Relaxed structures: Pm-3m ScAl3(110) on P63/mmc YCuO2(11-20)

6 cells of ScAl3(110) on 2 of YCuO2(11-20), with [1-10] along [0001]; the film is strained by −0.4% and −1.7% in the plane and +0.7% along its normal. The learned potential PET-MAD placed the film on the substrate, for up to three pairs of terminations. DFT then relaxed up to 6 Å on each side of the interface, with the rest of the substrate held and the rest of the film rigid, and the same atoms of each slab alone.

The interface (72 Al, 44 Cu, 88 O, 24 Sc and 44 Y atoms), relaxed in r2SCAN+rVV10:
272
Lattice="0 11.3472 0 -12.1896 0 0 0 0 43.2" pbc="T T F"
O -7.977 1.042 6.726
O -1.882 1.042 6.726
O -7.971 4.618 6.736
O -1.876 4.618 6.736
O -10.306 6.714 6.728
O -4.212 6.714 6.728
O -10.316 10.29 6.739
O -4.221 10.29 6.739
Cu -7.943 2.83 6.832
Cu -1.848 2.83 6.832
Y -6.098 5.678 6.792
Y -0.003 5.678 6.792
Cu -10.331 8.502 6.835
Cu -4.236 8.502 6.835
Y -6.098 11.343 6.795
Y -0.003 11.343 6.795
Y -9.144 0 8.295
Y -3.049 0 8.295
Y -9.144 5.668 8.295
Y -3.049 5.668 8.295
O -11.197 1.038 8.393
O -5.103 1.038 8.393
Cu -11.248 2.838 8.433
Cu -5.153 2.838 8.433
O -11.2 4.637 8.393
O -5.105 4.637 8.393
O -7.091 6.71 8.394
O -0.996 6.71 8.394
Cu -7.045 8.509 8.438
Cu -0.95 8.509 8.438
O -7.09 10.308 8.398
O -0.995 10.308 8.398
O -8.129 1.022 10.141
O -2.034 1.022 10.141
Cu -8.117 2.836 10.126
Cu -2.022 2.836 10.126
O -8.128 4.65 10.144
O -2.033 4.65 10.144
O -10.157 6.694 10.141
O -4.062 6.694 10.141
Cu -10.163 8.509 10.125
Cu -4.068 8.509 10.125
O -10.157 10.323 10.143
O -4.062 10.323 10.143
Y -6.095 0.001 10.187
Y 0 0.001 10.187
Y -6.096 5.674 10.186
Y -0.001 5.674 10.186
Y -9.142 0 11.904
Y -3.047 0 11.904
O -11.174 1.024 11.904
O -5.079 1.024 11.904
Cu -11.174 2.837 11.904
Cu -5.079 2.837 11.904
O -11.174 4.649 11.904
O -5.079 4.649 11.904
Y -9.142 5.674 11.904
Y -3.047 5.674 11.904
O -7.111 6.698 11.904
O -1.016 6.698 11.904
Cu -7.111 8.51 11.904
Cu -1.016 8.51 11.904
O -7.111 10.323 11.904
O -1.016 10.323 11.904
Y -6.095 0 13.663
Y 0 0 13.663
O -8.126 1.024 13.663
O -2.032 1.024 13.663
Cu -8.126 2.837 13.663
Cu -2.032 2.837 13.663
O -8.126 4.649 13.663
O -2.032 4.649 13.663
Y -6.095 5.674 13.663
Y 0 5.674 13.663
O -10.158 6.698 13.663
O -4.063 6.698 13.663
Cu -10.158 8.51 13.663
Cu -4.063 8.51 13.663
O -10.158 10.323 13.663
O -4.063 10.323 13.663
Y -9.142 0 15.423
Y -3.047 0 15.423
O -11.174 1.024 15.423
O -5.079 1.024 15.423
Cu -11.174 2.837 15.423
Cu -5.079 2.837 15.423
O -11.174 4.649 15.423
O -5.079 4.649 15.423
Y -9.142 5.674 15.423
Y -3.047 5.674 15.423
O -7.111 6.698 15.423
O -1.016 6.698 15.423
Cu -7.111 8.51 15.423
Cu -1.016 8.51 15.423
O -7.111 10.323 15.423
O -1.016 10.323 15.423
Y -6.095 0 17.182
Y 0 0 17.182
O -8.126 1.024 17.182
O -2.032 1.024 17.182
Cu -8.126 2.837 17.182
Cu -2.032 2.837 17.182
O -8.126 4.649 17.182
O -2.032 4.649 17.182
Y -6.095 5.674 17.182
Y 0 5.674 17.182
O -10.158 6.698 17.182
O -4.063 6.698 17.182
Cu -10.158 8.51 17.182
Cu -4.063 8.51 17.182
O -10.158 10.323 17.182
O -4.063 10.323 17.182
Y -9.142 0 18.942
Y -3.047 0 18.942
O -11.174 1.024 18.942
O -5.079 1.024 18.942
Cu -11.174 2.837 18.942
Cu -5.079 2.837 18.942
O -11.174 4.649 18.942
O -5.079 4.649 18.942
Y -9.142 5.674 18.942
Y -3.047 5.674 18.942
O -7.111 6.698 18.942
O -1.016 6.698 18.942
Cu -7.111 8.51 18.942
Cu -1.016 8.51 18.942
O -7.111 10.323 18.942
O -1.016 10.323 18.942
Y 0 0.001 20.643
Cu -2.023 2.828 20.631
O -2.014 4.632 20.603
Y -0.003 5.673 20.644
Cu -10.183 8.5 20.622
O -10.184 10.302 20.596
Y -6.087 -0.001 20.708
O -8.127 1.002 20.742
O -2.04 1.028 20.748
Y -6.107 5.674 20.709
O -10.155 6.702 20.743
O -4.066 6.681 20.739
O -8.156 4.656 20.776
O -4.036 10.326 20.771
Cu -8.17 2.826 20.879
Cu -4.031 8.5 20.865
O -10.964 4.393 22.138
O -1.221 10.062 22.145
Cu -10.951 2.575 22.273
Cu -1.211 8.247 22.286
O -5.117 4.507 22.391
O -7.067 10.181 22.403
Y -2.985 0.05 22.54
O -11.211 0.8 22.543
Cu -5.172 2.704 22.508
Y -3.037 5.495 22.503
Y -9.213 5.735 22.542
Cu -7.001 8.376 22.535
Y -9.158 11.147 22.495
O -5.091 0.898 22.586
O -0.971 6.47 22.55
O -7.1 6.568 22.597
O -1.934 4.007 23.554
O -10.274 9.672 23.551
Y -0.036 4.852 23.846
Y -12.155 10.553 23.849
Cu -8.138 2.856 24.036
Cu -4.105 8.531 24.035
O -8.038 0.988 24.128
O -4.195 6.661 24.131
Y -6.038 5.361 24.173
Y -6.172 11.075 24.177
O -1.687 0.699 24.463
O -8.204 4.75 24.533
O -10.525 6.367 24.473
O -4.015 10.431 24.527
Cu -2.084 3.384 25.392
Cu -10.147 9.043 25.389
Sc -3.283 0.924 25.765
Sc -8.927 6.603 25.783
Sc -8.327 1.061 26.185
Sc -0.282 1.186 26.247
Sc -3.917 6.735 26.184
Sc -11.943 6.858 26.232
Al -8.246 3.893 26.327
Al -3.994 9.566 26.328
Al -4.206 3.847 26.388
Al -8.028 9.528 26.384
Al -12.156 3.966 26.626
Al -0.08 9.636 26.62
Al -6.109 2.456 27.594
Al -6.175 5.375 27.555
Al -6.133 8.13 27.596
Al -6.065 11.05 27.555
Al -2.001 5.352 27.748
Al -10.24 11.025 27.749
Al -10.237 2.491 27.775
Al -2.091 2.594 27.825
Al -2 8.164 27.769
Al -10.149 8.266 27.825
Al -10.197 5.346 27.892
Al -2.041 11.018 27.891
Al -4.115 1.118 29.141
Al -8.126 6.792 29.141
Al -8.147 1.112 29.157
Al -0.029 1.108 29.246
Sc -8.133 3.938 29.218
Al -4.093 6.786 29.156
Al -0.022 6.781 29.243
Sc -4.106 9.612 29.218
Sc -4.139 3.961 29.262
Sc -8.102 9.635 29.26
Sc -0.028 3.938 29.356
Sc -0.021 9.612 29.354
Al -6.124 2.511 30.635
Al -6.134 5.388 30.634
Al -6.117 8.185 30.634
Al -6.106 11.061 30.634
Al -10.169 2.51 30.666
Al -2.087 2.513 30.675
Al -10.164 5.383 30.676
Al -2.073 5.39 30.668
Al -10.154 8.187 30.674
Al -2.071 8.183 30.664
Al -10.167 11.063 30.669
Al -2.077 11.055 30.676
Sc -8.152 1.115 32.142
Sc -4.089 1.115 32.142
Sc -0.026 1.115 32.142
Al -8.151 3.951 32.128
Al -4.088 3.951 32.128
Al -0.025 3.951 32.128
Sc -8.152 6.789 32.142
Sc -4.089 6.789 32.142
Sc -0.026 6.789 32.142
Al -8.151 9.625 32.128
Al -4.088 9.625 32.128
Al -0.025 9.625 32.128
Al -10.183 2.518 33.602
Al -6.12 2.518 33.602
Al -2.057 2.518 33.602
Al -10.182 5.386 33.602
Al -6.119 5.386 33.602
Al -2.056 5.386 33.602
Al -10.183 8.192 33.602
Al -6.12 8.192 33.602
Al -2.057 8.192 33.602
Al -10.182 11.059 33.602
Al -6.119 11.059 33.602
Al -2.056 11.059 33.602
Sc -8.154 3.952 34.985
Sc -4.091 3.952 34.985
Sc -0.028 3.952 34.985
Sc -8.154 9.625 34.985
Sc -4.091 9.625 34.985
Sc -0.028 9.625 34.985
Al -8.151 1.115 35.224
Al -4.088 1.115 35.224
Al -0.025 1.115 35.224
Al -8.151 6.788 35.224
Al -4.088 6.788 35.224
Al -0.025 6.788 35.224
Al -10.185 2.477 36.437
Al -6.122 2.477 36.437
Al -2.059 2.477 36.437
Al -10.186 5.42 36.441
Al -6.123 5.42 36.441
Al -2.06 5.42 36.441
Al -10.185 8.151 36.437
Al -6.122 8.151 36.437
Al -2.059 8.151 36.437
Al -10.186 11.093 36.441
Al -6.123 11.093 36.441
Al -2.06 11.093 36.441

The strained slab of Pm-3m ScAl3(110) alone (72 Al and 24 Sc atoms), relaxed in r2SCAN+rVV10:
96
Lattice="0 11.3472 0 -12.1896 0 0 0 0 24" pbc="T T F"
Sc -8.159 1.144 6.948
Sc -4.096 1.144 6.948
Sc -0.032 1.144 6.948
Sc -8.159 6.818 6.948
Sc -4.096 6.818 6.948
Sc -0.032 6.818 6.948
Al -8.159 3.981 6.977
Al -4.096 3.981 6.977
Al -0.033 3.981 6.977
Al -8.159 9.655 6.977
Al -4.096 9.655 6.977
Al -0.033 9.655 6.977
Al -10.19 2.569 8.365
Al -6.127 2.569 8.365
Al -2.064 2.569 8.365
Al -10.19 5.393 8.365
Al -6.127 5.393 8.365
Al -2.064 5.393 8.365
Al -10.19 8.243 8.365
Al -6.127 8.243 8.365
Al -2.064 8.243 8.365
Al -10.19 11.066 8.365
Al -6.127 11.066 8.365
Al -2.064 11.066 8.365
Al -8.159 1.143 9.849
Al -4.096 1.143 9.849
Al -0.032 1.143 9.849
Al -8.159 6.817 9.849
Al -4.096 6.817 9.849
Al -0.032 6.817 9.849
Sc -8.159 3.98 9.899
Sc -4.095 3.98 9.899
Sc -0.032 3.98 9.899
Sc -8.159 9.654 9.899
Sc -4.095 9.654 9.899
Sc -0.032 9.654 9.899
Al -10.19 2.541 11.28
Al -6.127 2.541 11.28
Al -2.064 2.541 11.28
Al -10.19 5.418 11.281
Al -6.127 5.418 11.281
Al -2.064 5.418 11.281
Al -10.19 8.214 11.28
Al -6.127 8.214 11.28
Al -2.064 8.214 11.28
Al -10.19 11.092 11.281
Al -6.127 11.092 11.281
Al -2.064 11.092 11.281
Sc -8.159 1.143 12.77
Sc -4.095 1.143 12.77
Sc -0.032 1.143 12.77
Al -8.158 3.979 12.757
Al -4.095 3.979 12.757
Al -0.031 3.979 12.757
Sc -8.159 6.817 12.77
Sc -4.095 6.817 12.77
Sc -0.032 6.817 12.77
Al -8.158 9.652 12.757
Al -4.095 9.652 12.757
Al -0.031 9.652 12.757
Al -10.189 2.546 14.231
Al -6.126 2.546 14.231
Al -2.063 2.546 14.231
Al -10.188 5.413 14.231
Al -6.125 5.413 14.231
Al -2.062 5.413 14.231
Al -10.189 8.219 14.231
Al -6.126 8.219 14.231
Al -2.063 8.219 14.231
Al -10.188 11.087 14.231
Al -6.125 11.087 14.231
Al -2.062 11.087 14.231
Sc -8.16 3.979 15.614
Sc -4.097 3.979 15.614
Sc -0.034 3.979 15.614
Sc -8.16 9.653 15.614
Sc -4.097 9.653 15.614
Sc -0.034 9.653 15.614
Al -8.158 1.142 15.853
Al -4.094 1.142 15.853
Al -0.031 1.142 15.853
Al -8.158 6.816 15.853
Al -4.094 6.816 15.853
Al -0.031 6.816 15.853
Al -10.191 2.505 17.066
Al -6.128 2.505 17.066
Al -2.065 2.505 17.066
Al -10.192 5.447 17.07
Al -6.129 5.447 17.07
Al -2.066 5.447 17.07
Al -10.191 8.178 17.066
Al -6.128 8.178 17.066
Al -2.065 8.178 17.066
Al -10.192 11.121 17.07
Al -6.129 11.121 17.07
Al -2.066 11.121 17.07

The interface (72 Al, 44 Cu, 88 O, 24 Sc and 44 Y atoms), relaxed in r2SCAN+rVV10:
272
Lattice="0 11.3472 0 -12.1896 0 0 0 0 43.2" pbc="T T F"
O -7.977 1.042 6.804
O -1.882 1.042 6.804
O -7.971 4.618 6.814
O -1.876 4.618 6.814
O -10.306 6.714 6.806
O -4.212 6.714 6.806
O -10.316 10.29 6.817
O -4.221 10.29 6.817
Cu -7.943 2.83 6.91
Cu -1.848 2.83 6.91
Y -6.098 5.678 6.87
Y -0.003 5.678 6.87
Cu -10.331 8.502 6.913
Cu -4.236 8.502 6.913
Y -6.098 11.343 6.873
Y -0.003 11.343 6.873
Y -9.144 0 8.372
Y -3.049 0 8.372
Y -9.144 5.668 8.373
Y -3.049 5.668 8.373
O -11.197 1.038 8.47
O -5.103 1.038 8.47
Cu -11.248 2.838 8.511
Cu -5.153 2.838 8.511
O -11.2 4.637 8.47
O -5.105 4.637 8.47
O -7.091 6.71 8.472
O -0.996 6.71 8.472
Cu -7.045 8.509 8.515
Cu -0.95 8.509 8.515
O -7.09 10.308 8.475
O -0.995 10.308 8.475
O -8.129 1.022 10.219
O -2.034 1.022 10.219
Cu -8.117 2.836 10.204
Cu -2.022 2.836 10.204
O -8.128 4.65 10.222
O -2.033 4.65 10.222
O -10.157 6.694 10.218
O -4.062 6.694 10.218
Cu -10.163 8.509 10.203
Cu -4.068 8.509 10.203
O -10.157 10.323 10.22
O -4.062 10.323 10.22
Y -6.095 0.001 10.264
Y 0 0.001 10.264
Y -6.096 5.674 10.264
Y -0.001 5.674 10.264
Y -9.142 0 11.982
Y -3.047 0 11.982
O -11.174 1.024 11.982
O -5.079 1.024 11.982
Cu -11.174 2.837 11.982
Cu -5.079 2.837 11.982
O -11.174 4.649 11.982
O -5.079 4.649 11.982
Y -9.142 5.674 11.982
Y -3.047 5.674 11.982
O -7.111 6.698 11.982
O -1.016 6.698 11.982
Cu -7.111 8.51 11.982
Cu -1.016 8.51 11.982
O -7.111 10.323 11.982
O -1.016 10.323 11.982
Y -6.095 0 13.741
Y 0 0 13.741
O -8.126 1.024 13.741
O -2.032 1.024 13.741
Cu -8.126 2.837 13.741
Cu -2.032 2.837 13.741
O -8.126 4.649 13.741
O -2.032 4.649 13.741
Y -6.095 5.674 13.741
Y 0 5.674 13.741
O -10.158 6.698 13.741
O -4.063 6.698 13.741
Cu -10.158 8.51 13.741
Cu -4.063 8.51 13.741
O -10.158 10.323 13.741
O -4.063 10.323 13.741
Y -9.142 0 15.5
Y -3.047 0 15.5
O -11.174 1.024 15.5
O -5.079 1.024 15.5
Cu -11.174 2.837 15.5
Cu -5.079 2.837 15.5
O -11.174 4.649 15.5
O -5.079 4.649 15.5
Y -9.142 5.674 15.5
Y -3.047 5.674 15.5
O -7.111 6.698 15.5
O -1.016 6.698 15.5
Cu -7.111 8.51 15.5
Cu -1.016 8.51 15.5
O -7.111 10.323 15.5
O -1.016 10.323 15.5
Y -6.095 0 17.26
Y 0 0 17.26
O -8.126 1.024 17.26
O -2.032 1.024 17.26
Cu -8.126 2.837 17.26
Cu -2.032 2.837 17.26
O -8.126 4.649 17.26
O -2.032 4.649 17.26
Y -6.095 5.674 17.26
Y 0 5.674 17.26
O -10.158 6.698 17.26
O -4.063 6.698 17.26
Cu -10.158 8.51 17.26
Cu -4.063 8.51 17.26
O -10.158 10.323 17.26
O -4.063 10.323 17.26
Y -9.142 0 19.019
Y -3.047 0 19.019
O -11.174 1.024 19.019
O -5.079 1.024 19.019
Cu -11.174 2.837 19.019
Cu -5.079 2.837 19.019
O -11.174 4.649 19.019
O -5.079 4.649 19.019
Y -9.142 5.674 19.019
Y -3.047 5.674 19.019
O -7.111 6.698 19.019
O -1.016 6.698 19.019
Cu -7.111 8.51 19.019
Cu -1.016 8.51 19.019
O -7.111 10.323 19.019
O -1.016 10.323 19.019
O -8.076 1.031 20.73
O -8.076 4.642 20.73
O -10.21 6.706 20.727
O -10.21 10.314 20.727
Y -0.047 0.038 20.771
O -2.083 1.023 20.848
O -2.083 4.65 20.848
Y -0.047 5.636 20.771
Y -6.047 5.71 20.771
O -4.012 6.697 20.846
O -4.012 10.323 20.846
Y -6.047 11.311 20.771
Cu -8.069 2.837 20.864
Cu -10.223 8.51 20.863
Cu -2.055 2.837 20.97
Cu -4.044 8.51 20.968
Y -9.141 5.68 22.417
Y -9.141 11.34 22.417
O -11.148 1.018 22.505
O -11.148 4.654 22.504
O -7.129 6.692 22.508
O -7.129 10.328 22.508
O -5.117 1.032 22.557
Cu -11.21 2.836 22.551
Cu -5.187 2.836 22.567
O -5.117 4.64 22.556
O -0.97 6.705 22.561
Cu -7.057 8.51 22.553
Cu -0.882 8.51 22.576
O -0.97 10.314 22.56
Y -3.046 5.676 22.709
Y -3.046 11.343 22.709
Cu -8.139 2.836 23.671
Cu -1.609 2.836 23.683
Cu -10.194 8.509 23.665
Cu -4.494 8.509 23.684
Y -6.315 0.144 24.224
O -8.362 1.093 24.195
O -1.728 1.067 24.237
O -8.362 4.579 24.195
O -1.728 4.604 24.237
Y -6.315 5.528 24.224
Y -11.966 5.803 24.226
O -4.371 6.741 24.237
O -9.929 6.771 24.196
O -9.929 10.247 24.196
O -4.371 10.278 24.237
Y -11.966 11.215 24.226
Al -8.977 1.426 25.965
Al -8.978 4.245 25.965
Al -9.308 7.102 25.963
Al -9.308 9.917 25.962
Al -1.532 1.404 26.076
Al -1.532 4.266 26.076
Al -4.567 7.077 26.076
Al -4.567 9.942 26.076
Al -4.833 1.446 26.448
Al -4.833 4.225 26.448
Al -1.257 7.119 26.446
Al -1.257 9.899 26.447
Al -11.193 0.011 27.389
Sc -11.245 2.835 27.415
Al -11.193 5.66 27.389
Al -7.089 5.685 27.387
Sc -7.039 8.509 27.415
Al -7.089 11.333 27.387
Sc -7.057 2.835 27.667
Sc -11.226 8.509 27.668
Al -3.046 5.673 27.79
Al -3.047 11.345 27.79
Sc -3.007 2.835 27.954
Sc -3.086 8.509 27.951
Al -9.165 1.42 28.967
Al -9.165 4.251 28.968
Al -9.118 7.093 28.967
Al -9.118 9.925 28.967
Al -0.962 1.411 29.125
Al -0.962 4.259 29.125
Al -5.13 7.085 29.124
Al -5.13 9.933 29.125
Al -5.097 1.401 29.183
Al -5.097 4.27 29.183
Al -0.996 7.075 29.183
Al -0.996 9.943 29.183
Sc -11.132 -0.001 30.523
Al -11.135 2.835 30.503
Al -7.143 2.835 30.539
Sc -11.132 5.671 30.523
Sc -7.15 5.673 30.523
Al -11.14 8.509 30.54
Al -7.147 8.509 30.503
Sc -7.15 11.344 30.523
Sc -3.046 5.672 30.619
Sc -3.046 11.345 30.619
Al -3.03 2.835 30.659
Al -3.062 8.509 30.658
Al -9.142 1.41 32.038
Al -5.078 1.41 32.038
Al -1.015 1.41 32.038
Al -9.14 4.261 32.04
Al -5.077 4.261 32.04
Al -1.014 4.261 32.04
Al -9.142 7.083 32.038
Al -5.078 7.083 32.038
Al -1.015 7.083 32.038
Al -9.14 9.934 32.04
Al -5.077 9.934 32.04
Al -1.014 9.934 32.04
Sc -11.173 2.835 33.424
Sc -7.11 2.835 33.424
Sc -3.047 2.835 33.424
Sc -11.173 8.509 33.424
Sc -7.11 8.509 33.424
Sc -3.047 8.509 33.424
Al -11.173 5.672 33.495
Al -7.11 5.672 33.495
Al -3.047 5.672 33.495
Al -11.173 11.345 33.495
Al -7.11 11.345 33.495
Al -3.047 11.345 33.495
Al -9.141 1.425 34.976
Al -5.078 1.425 34.976
Al -1.015 1.425 34.976
Al -9.14 4.248 34.978
Al -5.077 4.248 34.978
Al -1.014 4.248 34.978
Al -9.141 7.099 34.976
Al -5.078 7.099 34.976
Al -1.015 7.099 34.976
Al -9.14 9.922 34.978
Al -5.077 9.922 34.978
Al -1.014 9.922 34.978
Sc -11.175 0.002 36.408
Sc -7.112 0.002 36.408
Sc -3.049 0.002 36.408
Al -11.172 2.839 36.362
Al -7.109 2.839 36.362
Al -3.046 2.839 36.362
Sc -11.175 5.676 36.408
Sc -7.112 5.676 36.408
Sc -3.049 5.676 36.408
Al -11.172 8.512 36.362
Al -7.109 8.512 36.362
Al -3.046 8.512 36.362

The strained slab of Pm-3m ScAl3(110) alone (72 Al and 24 Sc atoms), relaxed in r2SCAN+rVV10:
96
Lattice="0 11.3472 0 -12.1896 0 0 0 0 24" pbc="T T F"
Al -9.136 1.371 6.945
Al -5.072 1.371 6.945
Al -1.01 1.371 6.945
Al -9.136 4.291 6.945
Al -5.072 4.291 6.944
Al -1.01 4.292 6.945
Al -9.136 7.045 6.945
Al -5.072 7.045 6.945
Al -1.01 7.045 6.945
Al -9.136 9.965 6.945
Al -5.072 9.965 6.945
Al -1.01 9.965 6.945
Al -11.168 5.669 8.127
Al -7.104 5.669 8.127
Al -3.041 5.669 8.128
Al -11.168 11.342 8.127
Al -7.104 11.342 8.127
Al -3.041 11.342 8.128
Sc -11.168 2.832 8.377
Sc -7.104 2.832 8.377
Sc -3.041 2.832 8.377
Sc -11.168 8.505 8.377
Sc -7.104 8.506 8.377
Sc -3.041 8.505 8.377
Al -9.136 1.391 9.758
Al -5.072 1.391 9.758
Al -1.009 1.391 9.758
Al -9.136 4.274 9.758
Al -5.073 4.274 9.758
Al -1.009 4.274 9.758
Al -9.136 7.064 9.758
Al -5.072 7.064 9.758
Al -1.009 7.064 9.758
Al -9.136 9.947 9.758
Al -5.073 9.947 9.758
Al -1.009 9.947 9.758
Al -11.167 2.833 11.22
Al -7.104 2.833 11.22
Al -3.041 2.833 11.22
Sc -11.167 5.669 11.234
Sc -7.104 5.669 11.234
Sc -3.041 5.669 11.234
Al -11.167 8.506 11.22
Al -7.104 8.506 11.22
Al -3.041 8.506 11.22
Sc -11.167 11.343 11.234
Sc -7.104 11.343 11.234
Sc -3.041 11.343 11.234
Al -9.136 1.408 12.701
Al -5.072 1.408 12.701
Al -1.009 1.408 12.701
Al -9.135 4.258 12.703
Al -5.071 4.258 12.703
Al -1.008 4.258 12.703
Al -9.136 7.081 12.701
Al -5.072 7.081 12.701
Al -1.009 7.081 12.701
Al -9.135 9.932 12.703
Al -5.071 9.932 12.703
Al -1.008 9.932 12.703
Sc -11.167 2.833 14.087
Sc -7.104 2.833 14.087
Sc -3.041 2.833 14.087
Sc -11.167 8.507 14.087
Sc -7.104 8.507 14.087
Sc -3.041 8.507 14.087
Al -11.168 5.67 14.159
Al -7.104 5.67 14.159
Al -3.041 5.67 14.159
Al -11.168 11.343 14.159
Al -7.104 11.343 14.159
Al -3.041 11.343 14.159
Al -9.136 1.423 15.64
Al -5.072 1.423 15.64
Al -1.009 1.423 15.64
Al -9.135 4.246 15.642
Al -5.071 4.246 15.642
Al -1.008 4.246 15.642
Al -9.136 7.096 15.64
Al -5.072 7.096 15.64
Al -1.009 7.096 15.64
Al -9.135 9.92 15.642
Al -5.071 9.92 15.642
Al -1.008 9.92 15.642
Al -11.166 2.836 17.025
Al -7.103 2.836 17.025
Al -3.04 2.836 17.025
Al -11.166 8.51 17.025
Al -7.103 8.51 17.025
Al -3.04 8.51 17.025
Sc -11.169 0 17.072
Sc -7.106 0 17.072
Sc -3.043 0 17.072
Sc -11.169 5.673 17.072
Sc -7.106 5.673 17.072
Sc -3.043 5.673 17.072
